Relaxed crystal structures

ZnP2O6 (C2/c), relaxed in HSE06:
{"group": "C2/c", "cell": {"a": 11.898, "b": 8.317, "c": 10.018, "beta": 118.84}, "sites": [["Zn", "4e", 0, 0.047, 0.25], ["Zn", "4d", 0.25, 0.25, 0.5], ["P", "8f", 0.0074, 0.2622, 0.9772], ["P", "8f", 0.1952, 0.4912, 0.1944], ["O", "8f", 0.9511, 0.2393, 0.0822], ["O", "8f", 0.0309, 0.1215, 0.9061], ["O", "8f", 0.2964, 0.5779, 0.173], ["O", "8f", 0.2314, 0.4221, 0.3446], ["O", "8f", 0.139, 0.3577, 0.0643], ["O", "8f", 0.0788, 0.6115, 0.152]]}

ZnBe2F6 (C2/c), relaxed in HSE06:
{"group": "C2/c", "cell": {"a": 11.827, "b": 8.365, "c": 9.765, "beta": 117.96}, "sites": [["Zn", "4e", 0, 0.0448, 0.25], ["Zn", "4d", 0.25, 0.25, 0.5], ["Be", "8f", 0.0102, 0.2677, 0.973], ["Be", "8f", 0.191, 0.4913, 0.1962], ["F", "8f", 0.9487, 0.2302, 0.0841], ["F", "8f", 0.0331, 0.1142, 0.9095], ["F", "8f", 0.3031, 0.5777, 0.1798], ["F", "8f", 0.2326, 0.4201, 0.355], ["F", "8f", 0.1359, 0.3605, 0.069], ["F", "8f", 0.0872, 0.6227, 0.1577]]}

ZnAl(PO4)F2 (Pna21), relaxed in HSE06:
{"group": "Pna2_1", "cell": {"a": 8.964, "b": 4.679, "c": 8.676}, "sites": [["Al", "4a", 0.1378, 0.8929, 0.083], ["Zn", "4a", 0.129, 0.8991, 0.4175], ["P", "4a", 0.9444, 0.3936, 0.2492], ["O", "4a", 0.0283, 0.6831, 0.2383], ["O", "4a", 0.7754, 0.4477, 0.2369], ["O", "4a", 0.9996, 0.1993, 0.1161], ["O", "4a", 0.9829, 0.2495, 0.4048], ["F", "4a", 0.2521, 0.5975, 0.0709], ["F", "4a", 0.2684, 0.5809, 0.4392]]}

ZnSc(PO4)F2 (Pna21), relaxed in HSE06:
{"group": "Pna2_1", "cell": {"a": 9.584, "b": 4.854, "c": 9.035}, "sites": [["Sc", "4a", 0.1521, 0.89, 0.079], ["Zn", "4a", 0.106, 0.8682, 0.4231], ["P", "4a", 0.9493, 0.3896, 0.2458], ["O", "4a", 0.0307, 0.6671, 0.2447], ["O", "4a", 0.7935, 0.4477, 0.23], ["O", "4a", 1.0039, 0.2187, 0.1125], ["O", "4a", 0.9816, 0.2296, 0.3901], ["F", "4a", 0.2663, 0.5696, 0.0519], ["F", "4a", 0.2534, 0.5868, 0.4217]]}

ZnGa(PO4)F2 (Pna21), relaxed in HSE06:
{"group": "Pna2_1", "cell": {"a": 9.099, "b": 4.729, "c": 8.821}, "sites": [["Ga", "4a", 0.1356, 0.8951, 0.083], ["Zn", "4a", 0.1304, 0.9003, 0.4156], ["P", "4a", 0.9445, 0.3936, 0.2484], ["O", "4a", 0.0258, 0.6826, 0.2416], ["O", "4a", 0.7777, 0.445, 0.2403], ["O", "4a", 0.9971, 0.2107, 0.1126], ["O", "4a", 0.9862, 0.2434, 0.3983], ["F", "4a", 0.254, 0.5855, 0.072], ["F", "4a", 0.2633, 0.5789, 0.4325]]}

MgZnBeF6 (Pna21), relaxed in HSE06:
{"group": "Pna2_1", "cell": {"a": 9.193, "b": 4.806, "c": 9.008}, "sites": [["Mg", "4a", 0.1415, 0.8964, 0.082], ["Zn", "4a", 0.1419, 0.8975, 0.4222], ["Be", "4a", 0.9472, 0.3938, 0.2519], ["F", "4a", 0.0248, 0.6898, 0.2486], ["F", "4a", 0.7782, 0.45, 0.2462], ["F", "4a", 1.0004, 0.2158, 0.1151], ["F", "4a", 0.9905, 0.2246, 0.3974], ["F", "4a", 0.254, 0.5749, 0.0752], ["F", "4a", 0.2511, 0.5673, 0.4305]]}

ZnHfSiO4F2 (Pna21), relaxed in r2SCAN:
{"group": "Pna2_1", "cell": {"a": 9.508, "b": 4.925, "c": 9.1}, "sites": [["Hf", "4a", 0.1339, 0.8972, 0.08], ["Zn", "4a", 0.1191, 0.8909, 0.4096], ["Si", "4a", 0.9404, 0.3925, 0.2444], ["O", "4a", 0.0262, 0.6821, 0.24], ["O", "4a", 0.7718, 0.46, 0.2353], ["O", "4a", 0.9929, 0.2136, 0.1018], ["O", "4a", 0.9809, 0.2223, 0.3939], ["F", "4a", 0.2512, 0.5628, 0.0532], ["F", "4a", 0.2446, 0.5709, 0.4264]]}

ZnP2O6 (Cc), relaxed in r2SCAN:
{"group": "Cc", "cell": {"a": 7.657, "b": 7.629, "c": 16.342, "beta": 92.08}, "sites": [["Zn", "4a", 0, 0.0992, 0], ["Zn", "4a", 0.0896, 0.1937, 0.2156], ["P", "4a", 0.1759, 0.2105, 0.7436], ["P", "4a", 0.1892, 0.4807, 0.3554], ["P", "4a", 0.4108, 0.0175, 0.9726], ["P", "4a", 0.4151, 0.2704, 0.108], ["O", "4a", 0.0015, 0.4325, 0.3894], ["O", "4a", 0.0358, 0.3027, 0.6817], ["O", "4a", 0.1179, 0.0316, 0.7657], ["O", "4a", 0.1539, 0.3241, 0.8237], ["O", "4a", 0.2195, 0.3611, 0.2856], ["O", "4a", 0.2203, 0.037, 0.9562], ["O", "4a", 0.2329, 0.2084, 0.12], ["O", "4a", 0.3212, 0.5073, 0.9238], ["O", "4a", 0.3514, 0.2317, 0.7089], ["O", "4a", 0.4501, 0.4616, 0.0974], ["O", "4a", 0.4782, 0.1516, 0.5057], ["O", "4a", 0.4881, 0.1708, 0.0308]]}
